Relaxed point defects in BaGa2Se4 (Cccm)

Each is one defect in a periodic cell, named by the atoms that it adds and removes. Nearby atoms may have rearranged, and its site needn't be the most stable one. Unless it was free, the lattice is the bulk crystal's, which may come from another functional.

One Se vacancy (Ba8Ga16Se31, charge +2), relaxed in r2SCAN+rVV10:
55
Lattice="12.5363 0 0 6.2682 -11.2856 0 6.2682 0 -11.3346" pbc="T T T"
Ga 15.435 -8.113 -11.316
Se 17.117 -6.475 -11.329
Ga 18.702 -3 -11.329
Se 14.092 -8.491 -9.457
Se 20.345 -8.388 -9.508
Se 10.933 -2.818 -9.491
Se 17.168 -2.835 -9.486
Ba 9.486 -5.673 -8.452
Ba 6.247 -0.077 -8.458
Ba 12.591 -0.011 -8.458
Ba 15.626 -5.601 -8.388
Se 11.005 -8.507 -7.503
Se 17.236 -8.486 -7.544
Se 7.838 -2.866 -7.538
Se 14.117 -2.804 -7.494
Se 14.075 -10.346 -5.661
Se 20.341 -10.346 -5.671
Ga 9.421 -8.577 -5.668
Ga 15.689 -8.574 -5.676
Ga 18.808 -8.435 -5.694
Se 7.887 -6.67 -5.708
Se 10.939 -4.68 -5.671
Se 17.206 -4.679 -5.661
Ga 6.279 -2.913 -5.69
Ga 12.55 -2.914 -5.654
Ga 9.404 -2.767 -5.699
Se 11.021 -1 -5.688
Ga 12.543 -8.433 -5.639
Se 14.156 -6.666 -5.632
Ga 15.674 -2.762 -5.631
Se 4.753 -0.996 -5.647
Se 10.962 -8.498 -3.795
Se 17.262 -8.518 -3.834
Se 14.1 -2.879 -3.799
Se 7.836 -2.82 -3.842
Ba 15.757 -5.677 -2.884
Ba 9.351 -5.62 -2.942
Ba 12.516 -0.084 -2.879
Ba 6.321 -0.017 -2.877
Se 7.863 -8.529 -1.859
Se 10.917 -2.855 -1.852
Se 4.679 -2.828 -1.855
Se 14.087 -8.399 -1.841
Se 17.279 -10.393 -0.006
Ga 15.687 -8.618 -0.002
Ga 6.225 -8.478 -0.005
Ga 13.081 -7.258 -0.012
Se 4.658 -6.686 -0.001
Se 14.07 -4.8 -0.001
Se 7.871 -4.711 -0.002
Ga 6.235 -2.962 -0.001
Ga 9.348 -2.757 -0.009
Ga 3.161 -2.741 -0.011
Se 1.447 -1.115 0
Se 7.692 -0.996 0

One Se vacancy (Ba8Ga16Se31, charge -2), relaxed in r2SCAN+rVV10:
55
Lattice="12.5363 0 0 6.2682 -11.2856 0 6.2682 0 -11.3346" pbc="T T T"
Se 14.149 -4.676 -11.316
Ga 12.527 -2.906 -11.326
Se 7.779 -0.973 -11.315
Ga 12.677 -8.554 -10.802
Ga 15.527 -8.406 -10.806
Se 20.37 -8.456 -9.527
Se 10.96 -2.812 -9.476
Se 17.238 -2.83 -9.495
Ba 18.819 -11.262 -8.579
Ba 12.412 -11.208 -8.632
Ba 9.386 -5.655 -8.578
Ba 15.776 -5.72 -8.629
Se 17.264 -8.483 -7.556
Se 10.961 -8.425 -7.557
Se 14.105 -2.86 -7.532
Se 7.846 -2.772 -7.524
Se 14.033 -10.308 -5.766
Se 14.169 -6.621 -5.76
Se 20.329 -10.315 -5.684
Ga 15.676 -8.555 -5.725
Ga 9.405 -8.543 -5.702
Ga 12.53 -8.374 -5.709
Ga 18.807 -8.391 -5.685
Se 7.89 -6.619 -5.684
Se 10.899 -4.667 -5.661
Se 17.194 -4.668 -5.693
Ga 6.278 -2.892 -5.688
Ga 12.538 -2.911 -5.676
Ga 15.661 -2.756 -5.687
Ga 9.404 -2.734 -5.662
Se 4.747 -0.982 -5.69
Se 11.043 -0.977 -5.664
Se 10.977 -8.484 -3.865
Se 17.211 -8.473 -3.867
Se 7.825 -2.835 -3.827
Se 14.106 -2.82 -3.832
Ba 12.538 -11.256 -2.804
Ba 15.689 -5.68 -2.805
Ba 18.851 -11.163 -2.738
Ba 9.35 -5.783 -2.739
Se 14.112 -8.465 -1.886
Se 4.706 -2.823 -1.854
Se 10.971 -2.832 -1.878
Se 7.83 -8.47 -1.648
Se 17.069 -10.519 -0.093
Se 11.121 -6.429 -0.086
Se 11.065 -10.267 -0.022
Ga 15.714 -8.582 -0.039
Ga 12.5 -8.346 -0.043
Se 4.616 -6.663 -0.005
Se 14.173 -4.636 -0.031
Ga 12.527 -2.906 -0.029
Ga 9.413 -2.753 -0.027
Ga 3.142 -2.733 -0.001
Se 7.776 -1.011 -0.018

One Se vacancy (Ba8Ga16Se31, charge +1, atomic moments summing to 0.5 μB), relaxed in r2SCAN+rVV10:
55
Lattice="12.5363 0 0 6.2682 -11.2856 0 6.2682 0 -11.3346" pbc="T T T"
Ga 15.792 -8.829 -11.316
Se 17.041 -6.636 -11.332
Ga 18.688 -3.005 -11.331
Ga 12.496 -2.904 -11.331
Se 7.685 -1.099 -11.332
Se 13.97 -0.953 -11.33
Se 14.146 -8.555 -9.488
Se 20.364 -8.34 -9.512
Se 10.918 -2.775 -9.488
Se 17.157 -2.844 -9.482
Ba 18.826 -11.248 -8.484
Ba 15.585 -5.665 -8.474
Ba 9.496 -5.649 -8.452
Ba 6.244 -0.028 -8.469
Se 10.996 -8.479 -7.502
Se 17.229 -8.472 -7.532
Se 7.839 -2.843 -7.523
Se 14.089 -2.805 -7.51
Se 20.331 -10.333 -5.694
Ga 9.41 -8.56 -5.676
Ga 15.677 -8.556 -5.671
Ga 18.804 -8.416 -5.689
Se 7.881 -6.648 -5.695
Se 17.182 -4.674 -5.705
Ga 6.263 -2.91 -5.688
Ga 12.532 -2.911 -5.659
Ga 9.389 -2.757 -5.665
Ga 15.657 -2.756 -5.659
Se 11.011 -0.992 -5.688
Se 14.062 -10.33 -5.644
Ga 12.535 -8.411 -5.641
Se 14.149 -6.644 -5.639
Se 10.914 -4.674 -5.632
Se 4.743 -0.991 -5.647
Se 10.951 -8.491 -3.805
Se 17.251 -8.496 -3.835
Se 14.093 -2.861 -3.813
Se 7.805 -2.826 -3.826
Ba 12.57 -11.256 -2.853
Ba 9.32 -5.68 -2.859
Ba 15.771 -5.653 -2.885
Ba 12.521 -0.038 -2.868
Se 10.902 -2.859 -1.857
Se 4.664 -2.783 -1.851
Se 7.906 -8.578 -1.836
Se 14.11 -8.349 -1.836
Se 17.298 -10.344 -0.007
Ga 15.717 -8.568 -0.002
Ga 6.334 -8.442 -0.006
Ga 13.021 -7.243 -0.013
Se 4.699 -6.659 0
Se 14.082 -4.774 -0.005
Se 7.833 -4.663 -0.003
Ga 3.137 -2.717 -0.007
Ga 9.342 -2.742 -0.007

One Se vacancy (Ba8Ga16Se31, charge -1, atomic moments summing to 0.6 μB), relaxed in r2SCAN+rVV10:
55
Lattice="12.5363 0 0 6.2682 -11.2856 0 6.2682 0 -11.3346" pbc="T T T"
Ga 21.984 -8.553 -11.323
Se 10.94 -6.654 -11.315
Se 14.16 -4.667 -11.322
Ga 12.532 -2.904 -11.324
Ga 9.408 -2.739 -11.331
Se 7.774 -0.982 -11.319
Ga 12.749 -8.454 -11.054
Ga 15.452 -8.495 -11.052
Se 20.361 -8.454 -9.501
Se 10.963 -2.815 -9.477
Se 17.238 -2.826 -9.484
Ba 18.798 -11.27 -8.556
Ba 12.477 -11.235 -8.569
Ba 15.722 -5.692 -8.569
Ba 9.402 -5.647 -8.552
Se 10.987 -8.435 -7.553
Se 17.234 -8.475 -7.547
Se 7.845 -2.784 -7.516
Se 14.111 -2.844 -7.519
Se 14.037 -10.308 -5.726
Se 20.327 -10.312 -5.705
Ga 15.673 -8.553 -5.695
Ga 9.41 -8.546 -5.702
Ga 12.532 -8.375 -5.686
Ga 18.804 -8.392 -5.686
Se 7.892 -6.626 -5.704
Se 14.166 -6.619 -5.72
Se 10.903 -4.665 -5.663
Se 17.193 -4.667 -5.68
Ga 6.279 -2.896 -5.675
Ga 12.54 -2.911 -5.671
Ga 15.663 -2.753 -5.665
Ga 9.403 -2.733 -5.657
Se 4.75 -0.982 -5.678
Se 11.04 -0.979 -5.665
Se 10.972 -8.472 -3.855
Se 17.223 -8.482 -3.855
Se 7.828 -2.821 -3.818
Se 14.101 -2.841 -3.82
Ba 12.522 -11.257 -2.803
Ba 18.836 -11.228 -2.79
Ba 9.367 -5.719 -2.794
Ba 15.704 -5.682 -2.801
Se 7.823 -8.467 -1.872
Se 10.972 -2.832 -1.864
Se 14.113 -8.469 -1.828
Se 4.707 -2.825 -1.846
Se 17.253 -10.376 -0.024
Se 11.002 -10.281 -0.005
Ga 12.487 -8.377 -0.003
Se 10.941 -6.565 -0.027
Se 14.169 -4.656 -0.018
Ga 12.527 -2.912 -0.016
Ga 9.414 -2.742 -0.014
Se 7.777 -0.991 -0.008

One Ba vacancy (Ba7Ga16Se32, charge -2), relaxed in r2SCAN+rVV10:
55
Lattice="12.5363 0 0 6.2682 -11.2856 0 6.2682 0 -11.3346" pbc="T T T"
Se 23.582 -10.337 -11.274
Ga 15.652 -8.519 -11.299
Ga 12.548 -8.441 -11.262
Ga 15.692 -2.773 -11.303
Ga 18.792 -2.849 -11.258
Se 7.76 -0.956 -11.271
Se 14.126 -8.487 -9.458
Se 20.373 -8.468 -9.519
Se 10.964 -2.813 -9.522
Se 17.207 -2.794 -9.457
Ba 18.804 -11.283 -8.507
Ba 9.403 -5.64 -8.512
Ba 15.67 -5.641 -8.501
Se 10.951 -8.485 -7.555
Se 7.866 -2.792 -7.554
Se 17.24 -8.464 -7.486
Se 14.113 -2.808 -7.492
Ga 6.277 -2.843 -5.757
Se 14.044 -10.333 -5.73
Se 20.32 -10.285 -5.653
Ga 9.425 -8.514 -5.716
Ga 12.527 -8.447 -5.749
Se 7.872 -6.605 -5.667
Se 14.145 -6.643 -5.667
Se 10.941 -4.683 -5.664
Se 17.195 -4.646 -5.667
Ga 12.55 -2.909 -5.654
Ga 9.386 -2.776 -5.711
Se 4.764 -0.954 -5.734
Se 11.026 -1.004 -5.656
Ga 15.641 -8.585 -5.642
Ga 18.799 -8.379 -5.645
Ga 15.703 -2.7 -5.641
Se 10.973 -8.465 -3.851
Se 7.825 -2.842 -3.856
Se 17.232 -8.471 -3.804
Se 14.105 -2.83 -3.806
Ba 6.271 -0.007 -2.894
Ba 9.405 -5.65 -2.842
Ba 15.672 -5.649 -2.84
Ba 12.539 -0.006 -2.78
Se 14.115 -8.472 -1.873
Se 4.7 -2.828 -1.873
Se 7.833 -8.46 -1.827
Se 10.981 -2.842 -1.829
Se 11.036 -10.284 -0.026
Ga 15.702 -8.6 -0.031
Ga 12.552 -8.376 -0.029
Se 4.647 -6.648 -0.009
Se 10.931 -6.609 -0.015
Se 7.879 -4.685 -0.022
Se 14.156 -4.643 -0.015
Ga 6.258 -2.917 -0.027
Ga 3.104 -2.693 -0.036
Se 7.772 -1.007 -0.021

One Ba vacancy (Ba7Ga16Se32, charge -1, atomic moments summing to 0.6 μB), relaxed in r2SCAN+rVV10:
55
Lattice="12.5363 0 0 6.2682 -11.2856 0 6.2682 0 -11.3346" pbc="T T T"
Se 23.582 -10.34 -11.26
Ga 15.659 -8.529 -11.3
Ga 12.544 -8.443 -11.264
Ga 15.685 -2.767 -11.31
Ga 18.8 -2.845 -11.271
Se 7.768 -0.951 -11.261
Se 14.121 -8.491 -9.457
Se 20.371 -8.464 -9.514
Se 10.97 -2.82 -9.516
Se 17.214 -2.787 -9.464
Ba 18.802 -11.284 -8.506
Ba 9.396 -5.637 -8.517
Ba 15.67 -5.637 -8.498
Se 10.949 -8.489 -7.555
Se 7.866 -2.776 -7.56
Se 17.24 -8.458 -7.49
Se 14.113 -2.812 -7.492
Ga 12.53 -8.441 -5.751
Ga 6.273 -2.835 -5.761
Se 14.041 -10.332 -5.738
Se 20.313 -10.293 -5.65
Ga 9.417 -8.534 -5.706
Ga 18.798 -8.379 -5.65
Se 7.88 -6.613 -5.676
Se 14.143 -6.647 -5.673
Se 10.937 -4.683 -5.67
Se 17.202 -4.638 -5.672
Ga 12.55 -2.911 -5.653
Ga 9.389 -2.766 -5.709
Se 11.026 -1.003 -5.652
Se 4.758 -0.946 -5.743
Ga 15.649 -8.584 -5.648
Ga 15.696 -2.701 -5.648
Se 10.975 -8.473 -3.856
Se 7.817 -2.838 -3.865
Se 17.23 -8.478 -3.808
Se 14.108 -2.828 -3.805
Ba 6.27 -0.009 -2.88
Ba 9.401 -5.65 -2.841
Ba 15.677 -5.648 -2.84
Ba 12.536 -0.006 -2.787
Se 14.121 -8.476 -1.87
Se 4.695 -2.82 -1.868
Se 7.837 -8.469 -1.822
Se 10.985 -2.838 -1.826
Se 11.039 -10.288 -0.023
Ga 15.695 -8.597 -0.022
Ga 12.554 -8.377 -0.026
Se 4.648 -6.652 -0.005
Se 10.927 -6.613 -0.014
Se 7.884 -4.682 -0.015
Se 14.155 -4.641 -0.011
Ga 6.259 -2.916 -0.026
Ga 3.113 -2.699 -0.02
Se 7.771 -1.003 -0.022

One Ga vacancy (Ba8Ga15Se32, charge -3), relaxed in r2SCAN+rVV10:
55
Lattice="12.5363 0 0 6.2682 -11.2856 0 6.2682 0 -11.3346" pbc="T T T"
Ga 22.143 -8.566 -11.331
Se 10.875 -6.586 -11.329
Ga 12.512 -2.91 -11.333
Se 13.991 -0.991 -11.333
Se 20.381 -8.481 -9.504
Se 10.941 -2.828 -9.481
Se 17.213 -2.805 -9.476
Se 14.243 -8.486 -9.344
Ba 12.516 -11.115 -8.68
Ba 9.42 -5.693 -8.608
Ba 15.639 -5.72 -8.561
Ba 18.796 -11.245 -8.532
Se 10.971 -8.431 -7.504
Se 17.305 -8.445 -7.504
Se 7.844 -2.785 -7.535
Se 14.098 -2.815 -7.495
Se 14.065 -10.318 -5.696
Ga 15.693 -8.555 -5.71
Ga 12.569 -8.375 -5.683
Ga 18.834 -8.378 -5.652
Se 7.925 -6.615 -5.671
Se 14.196 -6.612 -5.671
Se 10.912 -4.645 -5.671
Se 17.181 -4.648 -5.666
Ga 6.271 -2.882 -5.702
Ga 9.398 -2.726 -5.681
Se 4.761 -0.963 -5.702
Se 20.336 -10.315 -5.648
Ga 9.431 -8.553 -5.64
Ga 12.54 -2.88 -5.636
Ga 15.667 -2.728 -5.65
Se 11.03 -0.961 -5.638
Se 11.034 -8.455 -3.837
Se 17.227 -8.451 -3.842
Se 7.822 -2.826 -3.84
Se 14.107 -2.797 -3.799
Ba 12.529 -11.25 -2.807
Ba 9.372 -5.727 -2.783
Ba 18.783 -11.124 -2.659
Ba 15.698 -5.704 -2.73
Se 8.021 -8.522 -2.027
Se 4.688 -2.838 -1.86
Se 10.955 -2.816 -1.865
Se 14.13 -8.497 -1.832
Se 17.044 -10.584 -0.002
Se 11.018 -10.289 -0.001
Ga 9.199 -8.551 -0.004
Ga 12.547 -8.394 -0.006
Se 10.906 -6.64 -0.004
Se 14.094 -4.655 -0.006
Se 7.898 -4.641 -0.006
Ga 12.498 -2.881 0
Ga 3.119 -2.786 -0.008
Ga 9.402 -2.699 -0.006
Se 1.534 -0.998 -0.002

One Ga vacancy (Ba8Ga15Se32, charge -2, atomic moments summing to 0.6 μB), relaxed in r2SCAN+rVV10:
55
Lattice="12.5363 0 0 6.2682 -11.2856 0 6.2682 0 -11.3346" pbc="T T T"
Se 17.304 -10.301 -11.331
Ga 22.082 -8.568 -11.327
Se 10.916 -6.646 -11.287
Ga 12.518 -2.912 -11.33
Se 20.372 -8.48 -9.49
Se 10.951 -2.825 -9.481
Se 17.223 -2.803 -9.488
Se 14.18 -8.432 -9.439
Ba 12.5 -11.161 -8.647
Ba 9.41 -5.68 -8.573
Ba 18.803 -11.252 -8.525
Ba 15.66 -5.677 -8.542
Se 10.965 -8.435 -7.502
Se 17.273 -8.442 -7.505
Se 7.841 -2.783 -7.534
Se 14.101 -2.807 -7.498
Se 14.051 -10.301 -5.712
Ga 15.682 -8.541 -5.69
Ga 12.549 -8.369 -5.673
Ga 18.818 -8.378 -5.652
Se 7.905 -6.615 -5.668
Se 14.175 -6.607 -5.665
Se 10.912 -4.645 -5.671
Se 17.182 -4.646 -5.664
Ga 6.272 -2.88 -5.696
Ga 9.397 -2.725 -5.681
Se 4.758 -0.961 -5.695
Se 20.325 -10.308 -5.646
Ga 9.418 -8.546 -5.648
Ga 12.541 -2.881 -5.642
Ga 15.667 -2.726 -5.65
Se 11.027 -0.962 -5.648
Se 10.998 -8.458 -3.821
Se 17.226 -8.46 -3.832
Se 7.825 -2.817 -3.837
Se 14.105 -2.807 -3.801
Ba 12.537 -11.257 -2.812
Ba 9.38 -5.693 -2.798
Ba 18.777 -11.187 -2.715
Ba 15.709 -5.698 -2.747
Se 8.001 -8.546 -1.978
Se 4.698 -2.838 -1.856
Se 10.969 -2.828 -1.863
Se 14.125 -8.485 -1.841
Se 17.082 -10.529 -0.033
Ga 9.286 -8.549 -0.011
Ga 12.554 -8.389 -0.004
Se 10.918 -6.628 -0.006
Se 7.895 -4.654 -0.006
Se 14.128 -4.67 -0.005
Ga 12.517 -2.897 -0.004
Ga 3.129 -2.775 -0.005
Ga 9.405 -2.723 -0.015
Se 1.53 -0.998 -0.003
Se 7.747 -0.996 0.001

One interstitial Se atom (Ba8Ga16Se33, charge -2), loosely relaxed in r2SCAN+rVV10:
57
Lattice="12.5363 0 0 6.2682 -11.2856 0 6.2682 0 -11.3346" pbc="T T T"
Se 13.876 -1.235 -11.126
Ga 12.478 -3.386 -10.752
Se 14.118 -8.514 -9.561
Se 20.38 -8.49 -9.554
Se 17.233 -2.769 -9.579
Se 10.483 -2.306 -9.322
Se 12.489 -5.064 -9.042
Ba 9.473 -5.527 -8.594
Ba 15.534 -5.541 -8.637
Ba 18.741 -11.216 -8.51
Ba 6.335 -0.033 -8.534
Se 10.989 -8.497 -7.56
Se 17.233 -8.355 -7.55
Se 7.753 -2.847 -7.455
Se 14.227 -2.579 -7.432
Se 14.095 -10.314 -5.663
Se 20.285 -10.272 -5.71
Ga 9.422 -8.561 -5.732
Ga 15.674 -8.504 -5.703
Ga 12.539 -8.43 -5.702
Ga 18.807 -8.318 -5.712
Se 7.945 -6.608 -5.737
Se 14.119 -6.626 -5.695
Se 10.952 -4.586 -5.694
Ga 12.572 -2.824 -5.699
Ga 9.379 -2.726 -5.663
Se 10.986 -0.938 -5.671
Se 17.1 -4.626 -5.643
Ga 6.246 -2.931 -5.597
Ga 15.688 -2.62 -5.56
Se 4.835 -0.923 -5.566
Se 10.967 -8.592 -3.866
Se 17.245 -8.385 -3.863
Se 7.849 -2.905 -3.789
Se 14.072 -2.764 -3.77
Ba 9.594 -5.696 -2.959
Ba 18.767 -11.211 -2.902
Ba 15.595 -5.624 -2.834
Ba 6.297 -0.187 -2.701
Se 10.993 -2.718 -1.977
Se 14.072 -8.599 -1.949
Se 7.818 -8.431 -1.907
Se 4.857 -3.092 -1.571
Se 8.187 -4.756 -0.369
Se 1.443 -0.891 -0.164
Ga 15.629 -8.672 -0.098
Ga 9.399 -8.543 -0.079
Ga 12.548 -8.448 -0.061
Se 4.519 -6.749 -0.138
Se 10.966 -6.67 -0.059
Ga 9.406 -2.754 -0.135
Ga 12.505 -2.824 -0.103
Se 17.307 -10.375 -0.033
Se 10.996 -10.334 -0.041
Ga 6.249 -8.394 -0.039
Se 14.112 -4.594 -0.036
Ga 3.101 -2.635 -0.022

One interstitial Se atom (Ba8Ga16Se33, charge -1, atomic moments summing to 0.6 μB), relaxed in r2SCAN+rVV10:
57
Lattice="12.5363 0 0 6.2682 -11.2856 0 6.2682 0 -11.3346" pbc="T T T"
Se 13.92 -1.203 -11.157
Ga 12.48 -3.234 -10.934
Se 14.092 -8.459 -9.553
Se 20.387 -8.494 -9.538
Se 17.232 -2.793 -9.545
Se 10.538 -2.359 -9.307
Se 12.456 -4.909 -9.166
Ba 9.382 -5.584 -8.593
Ba 15.595 -5.545 -8.583
Ba 18.75 -11.203 -8.494
Ba 6.308 -0.015 -8.515
Se 10.982 -8.476 -7.556
Se 17.236 -8.365 -7.543
Se 7.755 -2.841 -7.478
Se 14.211 -2.59 -7.437
Se 10.962 -4.596 -5.753
Se 14.088 -10.314 -5.665
Se 20.289 -10.278 -5.697
Ga 9.416 -8.559 -5.721
Ga 15.674 -8.513 -5.699
Ga 12.538 -8.426 -5.7
Ga 18.805 -8.328 -5.699
Se 7.935 -6.609 -5.721
Se 14.122 -6.626 -5.699
Ga 12.564 -2.812 -5.685
Ga 9.379 -2.73 -5.688
Se 10.982 -0.939 -5.659
Se 17.116 -4.639 -5.639
Ga 6.251 -2.928 -5.614
Ga 15.688 -2.654 -5.563
Se 4.813 -0.939 -5.576
Se 10.972 -8.585 -3.863
Se 17.242 -8.412 -3.855
Se 7.856 -2.905 -3.806
Se 14.071 -2.786 -3.771
Ba 9.601 -5.698 -2.972
Ba 18.781 -11.238 -2.88
Ba 15.598 -5.647 -2.848
Ba 6.305 -0.15 -2.734
Se 14.085 -8.577 -1.92
Se 7.848 -8.457 -1.906
Se 10.98 -2.759 -1.934
Se 4.806 -3.036 -1.631
Se 8.137 -4.796 -0.351
Ga 15.64 -8.662 -0.074
Ga 9.405 -8.533 -0.054
Ga 6.263 -8.411 -0.069
Se 4.551 -6.737 -0.139
Ga 12.505 -2.853 -0.07
Ga 9.409 -2.796 -0.086
Se 1.451 -0.922 -0.102
Se 17.312 -10.372 -0.027
Se 11.003 -10.327 -0.024
Ga 12.546 -8.433 -0.043
Se 10.963 -6.653 -0.043
Se 14.117 -4.624 -0.036
Ga 3.087 -2.678 -0.003

One interstitial Ba atom (Ba9Ga16Se32, charge +2), relaxed in r2SCAN+rVV10:
57
Lattice="12.5363 0 0 6.2682 -11.2856 0 6.2682 0 -11.3346" pbc="T T T"
Ga 21.926 -8.613 -11.296
Ga 15.688 -2.676 -11.306
Se 10.842 -6.617 -11.243
Se 14.23 -4.665 -11.246
Se 20.32 -8.57 -9.492
Se 14.157 -8.377 -9.5
Se 10.911 -2.906 -9.5
Se 17.274 -2.705 -9.489
Ba 12.536 -11.201 -8.509
Ba 8.761 -5.642 -8.505
Ba 12.541 -5.644 -8.508
Ba 16.312 -5.635 -8.503
Ba 12.537 -0.079 -8.507
Se 17.288 -8.57 -7.527
Se 10.914 -8.372 -7.517
Se 14.169 -2.905 -7.515
Se 7.806 -2.702 -7.523
Se 14.22 -6.618 -5.767
Se 10.854 -4.666 -5.766
Se 14.001 -10.298 -5.685
Se 20.376 -10.324 -5.668
Ga 15.681 -8.607 -5.726
Ga 12.53 -8.364 -5.664
Ga 12.543 -2.921 -5.669
Ga 9.391 -2.677 -5.706
Se 4.7 -0.966 -5.674
Se 11.072 -0.986 -5.681
Ga 9.384 -8.496 -5.617
Ga 18.794 -8.472 -5.629
Se 7.8 -6.634 -5.573
Se 17.273 -4.656 -5.571
Ga 6.281 -2.82 -5.637
Ga 15.692 -2.792 -5.609
Se 17.179 -8.54 -3.835
Se 10.99 -8.401 -3.817
Se 14.074 -2.9 -3.817
Se 7.876 -2.765 -3.83
Ba 15.677 -5.704 -2.841
Ba 9.397 -5.595 -2.838
Ba 6.223 -0.002 -2.843
Ba 12.585 -0.006 -2.841
Se 14.163 -8.534 -1.855
Se 7.815 -8.404 -1.866
Se 4.729 -2.895 -1.867
Se 10.933 -2.768 -1.852
Ga 9.422 -8.502 -0.066
Ga 12.55 -8.461 -0.059
Se 10.991 -6.633 -0.105
Se 14.084 -4.655 -0.108
Ga 3.117 -2.785 -0.069
Se 10.981 -10.321 -0.016
Se 17.349 -10.296 -0.003
Ga 6.276 -8.355 -0.019
Ga 6.263 -2.925 -0.018
Ga 12.526 -2.826 -0.044
Se 1.558 -0.966 -0.008
Se 7.731 -0.989 0

One interstitial Ga atom (Ba8Ga17Se32, charge +3), relaxed in r2SCAN+rVV10:
57
Lattice="12.5363 0 0 6.2682 -11.2856 0 6.2682 0 -11.3346" pbc="T T T"
Se 23.611 -10.398 -11.304
Ga 15.643 -8.311 -11.331
Se 17.232 -6.508 -11.32
Se 20.385 -4.773 -11.32
Ga 9.438 -2.97 -11.319
Se 14.005 -0.888 -11.309
Se 17.139 -10.194 -11.174
Ga 21.814 -8.831 -11.208
Ga 18.758 -8.373 -11.238
Ga 18.859 -2.91 -11.227
Ga 15.799 -2.46 -11.222
Se 7.942 -1.088 -11.153
Ga 12.54 -5.638 -10.188
Se 13.754 -7.832 -9.551
Se 11.32 -3.435 -9.548
Se 20.328 -8.558 -9.38
Se 17.269 -2.721 -9.382
Ba 12.559 -11.202 -8.392
Ba 12.506 -0.08 -8.404
Ba 9.052 -5.688 -8.35
Ba 16.023 -5.594 -8.341
Se 17.242 -8.531 -7.463
Se 10.917 -8.394 -7.508
Se 14.169 -2.878 -7.509
Se 7.833 -2.75 -7.466
Se 14.166 -6.619 -5.753
Se 10.907 -4.667 -5.76
Ga 12.52 -8.356 -5.688
Ga 12.551 -2.93 -5.698
Se 14.018 -10.293 -5.622
Se 20.344 -10.338 -5.637
Ga 15.659 -8.562 -5.631
Ga 9.381 -8.534 -5.635
Ga 18.769 -8.469 -5.581
Ga 6.306 -2.831 -5.581
Ga 15.692 -2.764 -5.628
Ga 9.411 -2.727 -5.631
Se 4.731 -0.962 -5.63
Se 11.052 -0.994 -5.631
Se 7.801 -6.658 -5.547
Se 17.272 -4.639 -5.535
Se 17.193 -8.547 -3.75
Se 10.984 -8.429 -3.817
Se 14.073 -2.879 -3.82
Se 7.879 -2.758 -3.749
Ba 9.541 -5.609 -2.951
Ba 15.537 -5.686 -2.942
Ba 12.439 -11.213 -2.835
Ba 12.64 -0.079 -2.835
Se 7.894 -8.476 -1.893
Se 4.64 -2.808 -1.892
Se 14.095 -8.511 -1.733
Se 11.002 -2.786 -1.734
Ga 6.193 -8.471 -0.261
Ga 6.342 -2.806 -0.265
Se 4.55 -6.68 -0.185
Se 7.985 -4.601 -0.199

One interstitial Ga atom (Ba8Ga17Se32, charge +1), relaxed in r2SCAN+rVV10:
57
Lattice="12.5363 0 0 6.2682 -11.2856 0 6.2682 0 -11.3346" pbc="T T T"
Ga 21.943 -8.539 -11.306
Se 10.898 -6.568 -11.277
Se 14.161 -4.632 -11.277
Ga 18.801 -2.862 -11.327
Ga 15.691 -2.673 -11.287
Se 7.814 -0.972 -11.316
Se 20.352 -8.489 -9.487
Se 14.128 -8.36 -9.486
Se 10.975 -2.848 -9.509
Se 17.255 -2.751 -9.461
Ga 12.548 -5.155 -8.87
Ba 12.539 -11.198 -8.5
Ba 15.964 -5.662 -8.486
Ba 9.12 -5.648 -8.476
Ba 12.559 0.001 -8.495
Se 17.273 -8.51 -7.506
Se 10.954 -8.372 -7.531
Se 14.126 -2.862 -7.543
Se 7.836 -2.735 -7.533
Se 10.897 -4.661 -5.755
Se 14.023 -10.267 -5.684
Se 20.361 -10.305 -5.658
Ga 9.413 -8.507 -5.664
Ga 15.677 -8.542 -5.684
Ga 12.539 -8.315 -5.698
Se 14.204 -6.586 -5.726
Ga 12.537 -2.908 -5.687
Ga 6.288 -2.845 -5.674
Ga 15.689 -2.78 -5.654
Ga 9.407 -2.707 -5.695
Se 4.72 -0.969 -5.689
Se 11.056 -0.972 -5.679
Ga 18.805 -8.42 -5.634
Se 7.846 -6.618 -5.613
Se 17.25 -4.655 -5.631
Se 17.215 -8.501 -3.816
Se 10.994 -8.404 -3.836
Se 14.087 -2.857 -3.843
Se 7.857 -2.781 -3.833
Ba 12.519 -11.243 -2.868
Ba 15.681 -5.665 -2.852
Ba 9.42 -5.608 -2.852
Ba 18.841 -11.277 -2.83
Se 7.835 -8.412 -1.854
Se 4.706 -2.818 -1.886
Se 14.146 -8.472 -1.843
Se 10.952 -2.793 -1.823
Se 10.952 -6.603 -0.051
Ga 3.122 -2.775 -0.056
Ga 6.27 -2.835 -0.074
Se 11.018 -10.293 -0.007
Se 17.341 -10.257 -0.001
Ga 9.409 -8.506 -0.017
Ga 12.551 -8.392 -0.027
Ga 6.292 -8.32 0.001
Se 14.129 -4.661 -0.049
Se 7.771 -0.939 -0.014
